Relaxed structures: GaSb/Al0.25Ga0.75As0.25Sb0.75 on AlAs0.25Sb0.75(001)

Each layer is strained to the substrate's lattice, and an alloy is one quasirandom cell.

Bulk Al0.25Ga0.75As0.25Sb0.75, strained in its (001) plane (4 Al, 4 As, 12 Ga and 12 Sb atoms), relaxed in r2SCAN+rVV10:
32
Lattice="8.5419 0 0 0 8.5419 0 0 0 11.9506" pbc="T T T"
Ga 4.183 4.275 0.826
Ga 0.095 4.275 0.872
Al 4.378 8.535 0.851
Al 8.423 8.536 0.894
As 2.176 4.276 2.295
Sb 6.378 4.274 2.288
Sb 2.159 8.538 2.294
As 6.369 8.539 2.32
Ga 6.314 2.059 3.744
Al 2.25 2.236 3.733
Ga 2.23 6.32 3.735
Ga 6.31 6.484 3.743
Sb 0.002 2.137 5.175
As 4.276 2.137 5.172
As 4.272 6.405 5.167
Sb 8.54 6.403 5.176
Ga 4.292 4.275 6.536
Ga 4.26 8.537 6.538
Ga 8.524 4.271 6.695
Ga 0.008 8.54 6.694
Sb 2.17 4.28 8.149
Sb 6.373 4.27 8.159
Sb 2.169 8.537 8.152
Sb 6.374 8.539 8.168
Al 2.146 2.126 9.706
Ga 6.386 2.157 9.708
Ga 2.15 6.42 9.699
Ga 6.389 6.382 9.705
Sb 4.27 6.403 11.247
Sb 8.541 6.403 11.248
Sb 4.273 2.134 11.261
Sb 8.53 2.134 11.262

A superlattice of the two layers (7 Al, 8 As, 41 Ga and 40 Sb atoms), relaxed in r2SCAN:
96
Lattice="8.5418 0 0 0 8.5418 0 0 0 36.4342" pbc="T T T"
Ga 4.247 -0.001 0.646
Ga 4.294 4.272 0.649
Ga 0.022 0.001 0.797
Ga 8.512 4.269 0.805
Sb 2.171 0.001 2.292
Sb 2.169 4.271 2.252
Sb 6.365 4.273 2.298
Sb 6.37 8.541 2.251
Ga 2.161 2.145 3.822
Ga 6.378 2.125 3.822
Ga 2.161 6.398 3.821
Ga 6.378 6.418 3.824
Sb 4.269 2.135 5.399
Sb 8.54 2.135 5.35
Sb 4.269 6.407 5.399
Sb 8.541 6.407 5.35
Ga 0 0 6.913
Ga 4.268 0 6.942
Ga 4.271 4.271 6.942
Ga 8.539 4.271 6.913
Sb 2.128 0 8.478
Sb 6.411 0 8.479
Sb 2.128 4.271 8.479
Sb 6.412 4.271 8.479
Ga 2.132 2.133 10.031
Ga 6.408 2.137 10.031
Ga 2.132 6.409 10.031
Ga 6.408 6.405 10.031
Sb -0.001 2.134 11.581
Sb 4.27 2.134 11.583
Sb -0.001 6.407 11.582
Sb 4.27 6.407 11.583
Ga 4.282 0 13.142
Ga 8.531 0 13.131
Ga 0.011 4.27 13.127
Ga 4.26 4.27 13.138
Sb 2.127 0 14.666
Sb 6.415 0 14.714
Sb 2.127 4.27 14.707
Sb 6.415 4.269 14.657
Ga 2.122 2.111 16.239
Ga 6.421 2.169 16.24
Ga 2.122 6.429 16.239
Ga 6.422 6.37 16.237
Sb 0.002 2.136 17.821
Sb 4.271 2.137 17.762
Sb 0 6.403 17.818
Sb 4.273 6.403 17.758
Ga 4.179 4.272 19.298
Al 4.379 8.538 19.32
Ga 0.107 4.271 19.379
Al 8.424 8.539 19.401
As 6.36 0.001 20.815
As 2.188 4.274 20.798
Sb 6.373 4.27 20.778
Sb 2.169 8.539 20.788
Al 2.257 2.232 22.24
Ga 2.238 6.323 22.243
Ga 6.306 6.481 22.245
Ga 6.31 2.061 22.251
Sb 0.004 2.137 23.684
As 4.277 2.137 23.691
As 4.274 6.405 23.685
Sb 8.54 6.403 23.685
Ga 4.291 4.275 25.062
Ga 4.264 8.538 25.065
Ga 8.527 4.271 25.212
Ga 0.008 8.54 25.211
Sb 2.168 4.279 26.682
Sb 6.376 4.27 26.688
Sb 2.168 8.54 26.681
Sb 6.378 8.54 26.7
Al 2.145 2.125 28.246
Ga 6.387 2.158 28.248
Ga 2.151 6.423 28.237
Ga 6.391 6.382 28.243
Sb 4.273 2.134 29.809
Sb 8.531 2.133 29.811
Sb 0 6.405 29.796
Sb 4.271 6.404 29.795
Ga 4.184 4.275 31.335
Ga 0.097 4.275 31.378
Al 4.377 8.535 31.359
Al 8.422 8.535 31.401
As 2.176 4.274 32.809
Sb 6.38 4.276 32.805
Sb 2.157 8.539 32.81
As 6.368 8.538 32.835
Ga 6.308 2.059 34.269
Al 2.253 2.237 34.257
Ga 2.236 6.319 34.26
Ga 6.304 6.484 34.273
Sb 0.002 2.139 35.707
As 4.274 2.139 35.704
Sb 0.001 6.402 35.713
As 4.267 6.404 35.705
